Relaxed surfaces of Nb7Ir22Zn7 (Pmmm)

Miller indices refer to the conventional cell with roughly a = 3.9 Å, b = 3.9 Å, c = 34.7 Å. A slab's termination, or an adsorbate's site, needn't be the most stable one. Unless it was free, the lattice is the bulk crystal's, which may come from another functional.

A (001) slab (22 Ir, 7 Nb and 7 Zn atoms), relaxed in r2SCAN with the first 18 atoms held:
36
Lattice="3.9373 0 0 0 3.9357 0 0 0 46.8359" pbc="T T F"
Zn 0 1.968 5.937
Ir 1.969 0 6.28
Zn 0 0 7.872
Zn 1.969 1.968 7.937
Ir 1.969 0 9.706
Ir 0 1.968 9.734
Nb 0 0 11.457
Zn 1.969 1.968 11.558
Ir 1.969 0 13.416
Ir 0 1.968 13.408
Nb 0 0 15.319
Ir 1.969 1.968 15.294
Ir 1.969 0 17.249
Ir 0 1.968 17.251
Nb 0 0 19.184
Ir 1.969 1.968 19.183
Ir 1.969 0 21.117
Ir 0 1.968 21.117
Nb 0 0 23.051
Ir 1.969 1.968 23.053
Ir 1.969 0 24.986
Ir 0 1.968 24.986
Nb 0 0 26.919
Ir 1.969 1.968 26.922
Ir 1.969 0 28.855
Ir 0 1.968 28.855
Nb 0 0 30.778
Ir 1.969 1.968 30.811
Ir 1.969 0 32.692
Ir 0 1.968 32.691
Nb 0 0 34.634
Zn 1.969 1.968 34.565
Ir 1.969 0 36.391
Ir 0 1.968 36.391
Zn 0 0 38.123
Zn 1.969 1.968 38.096

A (001) slab with H added as an adsorbate (1 H, 88 Ir, 28 Nb and 28 Zn atoms), relaxed in r2SCAN with the first 72 atoms held:
145
Lattice="-7.8747 0 0 -3.9373 -7.8713 0 0 0 46.8359" pbc="T T F"
Zn -9.843 -5.904 6.237
Zn -5.906 -5.904 6.237
Zn -7.875 -3.936 6.205
Zn -3.937 -3.936 6.205
Zn -5.906 -1.968 6.237
Zn -1.969 -1.968 6.237
Zn -3.937 0 6.205
Zn 0 0 6.205
Ir -7.875 -5.904 7.941
Ir -3.937 -5.904 7.941
Ir -5.906 -3.936 7.943
Ir -1.969 -3.936 7.943
Ir -7.875 -1.968 7.941
Ir -3.937 -1.968 7.941
Ir -5.906 0 7.943
Ir -1.969 0 7.943
Nb -7.875 -3.936 9.69
Nb -3.937 -3.936 9.69
Nb -3.937 0 9.69
Nb 0 0 9.69
Zn -9.843 -5.904 9.791
Zn -5.906 -5.904 9.791
Zn -5.906 -1.968 9.791
Zn -1.969 -1.968 9.791
Ir -7.875 -5.904 11.64
Ir -3.937 -5.904 11.64
Ir -5.906 -3.936 11.649
Ir -1.969 -3.936 11.649
Ir -7.875 -1.968 11.64
Ir -3.937 -1.968 11.64
Ir -5.906 0 11.649
Ir -1.969 0 11.649
Ir -9.843 -5.904 13.526
Ir -5.906 -5.904 13.526
Ir -5.906 -1.968 13.526
Ir -1.969 -1.968 13.526
Nb -7.875 -3.936 13.551
Nb -3.937 -3.936 13.551
Nb -3.937 0 13.551
Nb 0 0 13.551
Ir -7.875 -5.904 15.483
Ir -3.937 -5.904 15.483
Ir -5.906 -3.936 15.481
Ir -1.969 -3.936 15.481
Ir -7.875 -1.968 15.483
Ir -3.937 -1.968 15.483
Ir -5.906 0 15.481
Ir -1.969 0 15.481
Ir -9.843 -5.904 17.415
Ir -5.906 -5.904 17.415
Nb -7.875 -3.936 17.416
Nb -3.937 -3.936 17.416
Ir -5.906 -1.968 17.415
Ir -1.969 -1.968 17.415
Nb -3.937 0 17.416
Nb 0 0 17.416
Ir -7.875 -5.904 19.349
Ir -3.937 -5.904 19.349
Ir -5.906 -3.936 19.35
Ir -1.969 -3.936 19.35
Ir -7.875 -1.968 19.349
Ir -3.937 -1.968 19.349
Ir -5.906 0 19.35
Ir -1.969 0 19.35
Ir -9.843 -5.904 21.284
Ir -5.906 -5.904 21.284
Nb -7.875 -3.936 21.284
Nb -3.937 -3.936 21.284
Ir -5.906 -1.968 21.284
Ir -1.969 -1.968 21.284
Nb -3.937 0 21.284
Nb 0 0 21.284
Ir -7.874 -5.903 23.22
Ir -3.937 -5.903 23.22
Ir -5.906 -3.936 23.218
Ir -1.968 -3.936 23.218
Ir -7.874 -1.968 23.22
Ir -3.937 -1.968 23.22
Ir -5.906 0 23.218
Ir -1.968 0 23.218
Ir -9.843 -5.903 25.155
Ir -5.905 -5.903 25.154
Nb -7.874 -3.936 25.157
Nb -3.936 -3.936 25.157
Ir -5.905 -1.968 25.155
Ir -1.968 -1.968 25.154
Nb -3.936 0 25.156
Nb 0 0 25.156
Ir -7.874 -5.903 27.087
Ir -3.936 -5.903 27.087
Ir -9.842 -3.935 27.088
Ir -5.905 -3.935 27.088
Ir -7.873 -1.967 27.087
Ir -3.936 -1.967 27.087
Ir -5.905 0 27.087
Ir -1.967 0 27.089
Nb -11.809 -7.871 29.026
Nb -7.874 -7.871 29.026
Ir -9.842 -5.907 29.042
Ir -5.904 -5.904 29.041
Nb -7.873 -3.935 29.026
Nb -3.935 -3.935 29.026
Ir -5.904 -1.963 29.043
Ir -1.967 -1.965 29.041
Ir -9.842 -7.87 30.932
Ir -5.904 -7.87 30.92
Ir -7.874 -5.903 30.925
Ir -3.935 -5.903 30.925
Ir -9.841 -3.937 30.914
Ir -5.904 -3.932 30.914
Ir -7.872 -1.966 30.925
Ir -3.936 -1.966 30.925
Zn -9.842 -5.908 32.777
Zn -5.904 -5.904 32.764
Zn -5.904 -1.961 32.776
Zn -1.967 -1.964 32.764
Nb -11.809 -7.87 32.906
Nb -7.875 -7.87 32.906
Nb -7.873 -3.934 32.889
Nb -3.935 -3.934 32.889
Ir -5.904 -7.87 34.631
Ir -7.872 -5.895 34.601
Ir -3.936 -5.895 34.601
Ir -5.905 -3.937 34.623
Ir -1.967 -3.931 34.624
Ir -7.874 -1.973 34.601
Ir -3.934 -1.973 34.6
Ir -9.842 -7.87 34.7
Zn -9.841 -5.858 36.405
Zn -5.904 -5.903 36.398
Zn -5.903 -2.01 36.404
Zn -1.967 -1.964 36.398
Zn -7.848 -7.869 36.467
Zn -3.967 -7.869 36.464
Zn -7.869 -3.933 36.479
Zn -3.932 -3.934 36.478
Ir -9.849 -7.87 38.047
Ir -5.908 -7.869 38.064
Ir -5.896 -3.987 38.075
Ir -1.96 -3.881 38.073
Zn -7.882 -5.908 38.405
Zn -3.924 -5.909 38.406
Zn -7.864 -1.955 38.406
Zn -3.943 -1.957 38.406
H -9.859 -7.868 39.63

A (001) slab with H added as an adsorbate (1 H, 88 Ir, 28 Nb and 28 Zn atoms), relaxed in r2SCAN with the first 72 atoms held:
145
Lattice="-7.8747 0 0 -3.9373 -7.8713 0 0 0 46.8359" pbc="T T F"
Zn -7.875 -5.904 5.937
Zn -3.937 -5.904 5.937
Zn -7.875 -1.968 5.937
Zn -3.937 -1.968 5.937
Ir -5.906 -3.936 6.28
Ir -1.969 -3.936 6.28
Ir -5.906 0 6.28
Ir -1.969 0 6.28
Zn -9.843 -5.904 7.937
Zn -5.906 -5.904 7.937
Zn -7.875 -3.936 7.872
Zn -3.937 -3.936 7.872
Zn -5.906 -1.968 7.937
Zn -1.969 -1.968 7.937
Zn -3.937 0 7.872
Zn 0 0 7.872
Ir -7.875 -5.904 9.734
Ir -3.937 -5.904 9.734
Ir -5.906 -3.936 9.706
Ir -1.969 -3.936 9.706
Ir -7.875 -1.968 9.734
Ir -3.937 -1.968 9.734
Ir -5.906 0 9.706
Ir -1.969 0 9.706
Nb -7.875 -3.936 11.457
Nb -3.937 -3.936 11.457
Nb -3.937 0 11.457
Nb 0 0 11.457
Zn -9.843 -5.904 11.558
Zn -5.906 -5.904 11.558
Zn -5.906 -1.968 11.558
Zn -1.969 -1.968 11.558
Ir -7.875 -5.904 13.408
Ir -3.937 -5.904 13.408
Ir -5.906 -3.936 13.416
Ir -1.969 -3.936 13.416
Ir -7.875 -1.968 13.408
Ir -3.937 -1.968 13.408
Ir -5.906 0 13.416
Ir -1.969 0 13.416
Ir -9.843 -5.904 15.294
Ir -5.906 -5.904 15.294
Nb -7.875 -3.936 15.319
Nb -3.937 -3.936 15.319
Ir -5.906 -1.968 15.294
Ir -1.969 -1.968 15.294
Nb -3.937 0 15.319
Nb 0 0 15.319
Ir -5.906 -3.936 17.249
Ir -1.969 -3.936 17.249
Ir -5.906 0 17.249
Ir -1.969 0 17.249
Ir -7.875 -5.904 17.251
Ir -3.937 -5.904 17.251
Ir -7.875 -1.968 17.251
Ir -3.937 -1.968 17.251
Ir -9.843 -5.904 19.183
Ir -5.906 -5.904 19.183
Nb -7.875 -3.936 19.184
Nb -3.937 -3.936 19.184
Ir -5.906 -1.968 19.183
Ir -1.969 -1.968 19.183
Nb -3.937 0 19.184
Nb 0 0 19.184
Ir -7.875 -5.904 21.117
Ir -3.937 -5.904 21.117
Ir -5.906 -3.936 21.117
Ir -1.969 -3.936 21.117
Ir -7.875 -1.968 21.117
Ir -3.937 -1.968 21.117
Ir -5.906 0 21.117
Ir -1.969 0 21.117
Ir -9.843 -5.904 23.053
Ir -5.906 -5.904 23.053
Nb -7.875 -3.936 23.051
Nb -3.937 -3.936 23.051
Ir -5.906 -1.968 23.053
Ir -1.969 -1.968 23.053
Nb -3.937 0 23.051
Nb 0 0 23.051
Ir -7.875 -5.904 24.989
Ir -3.937 -5.904 24.989
Ir -5.906 -3.936 24.987
Ir -1.969 -3.936 24.987
Ir -7.875 -1.968 24.989
Ir -3.937 -1.968 24.989
Ir -5.906 0 24.987
Ir -1.969 0 24.987
Ir -9.843 -5.904 26.923
Ir -5.906 -5.904 26.923
Nb -7.875 -3.936 26.919
Nb -3.937 -3.936 26.919
Ir -5.906 -1.968 26.923
Ir -1.969 -1.968 26.923
Nb -3.938 0 26.919
Nb 0 0 26.919
Ir -7.874 -5.904 28.858
Ir -3.938 -5.904 28.858
Ir -5.906 -3.935 28.857
Ir -1.969 -3.936 28.856
Ir -7.875 -1.968 28.858
Ir -3.937 -1.968 28.858
Ir -5.906 0 28.856
Ir -1.969 -0.001 28.857
Ir -9.843 -5.904 30.813
Ir -5.906 -5.904 30.813
Nb -7.875 -3.936 30.777
Nb -3.937 -3.936 30.777
Ir -5.906 -1.966 30.814
Ir -1.969 -1.969 30.814
Nb -3.937 0.001 30.777
Nb 0 0.001 30.777
Ir -7.874 -5.904 32.698
Ir -3.938 -5.904 32.698
Ir -5.906 -3.935 32.691
Ir -1.969 -3.935 32.698
Ir -7.875 -1.968 32.691
Ir -3.937 -1.968 32.691
Ir -5.906 -0.001 32.698
Ir -1.969 -0.001 32.691
Zn -9.843 -5.904 34.565
Zn -5.906 -5.904 34.552
Nb -7.874 -3.934 34.632
Nb -3.938 -3.934 34.632
Zn -5.906 -1.971 34.557
Zn -1.969 -1.965 34.557
Nb -3.937 -0.001 34.632
Nb -0.001 -0.001 34.632
Ir -9.843 -7.864 36.389
Ir -5.906 -7.864 36.391
Ir -7.881 -5.904 36.387
Ir -3.931 -5.904 36.387
Ir -9.843 -3.943 36.389
Ir -5.906 -3.943 36.391
Ir -7.875 -1.968 36.381
Ir -3.937 -1.968 36.381
Zn -5.906 -5.904 38.073
Zn -7.872 -3.932 38.098
Zn -3.94 -3.932 38.098
Zn -5.906 -1.955 38.071
Zn -1.969 -1.981 38.071
Zn -3.935 -0.003 38.098
Zn -0.002 -0.003 38.098
Zn -9.843 -5.904 38.185
H -9.843 -5.904 39.743
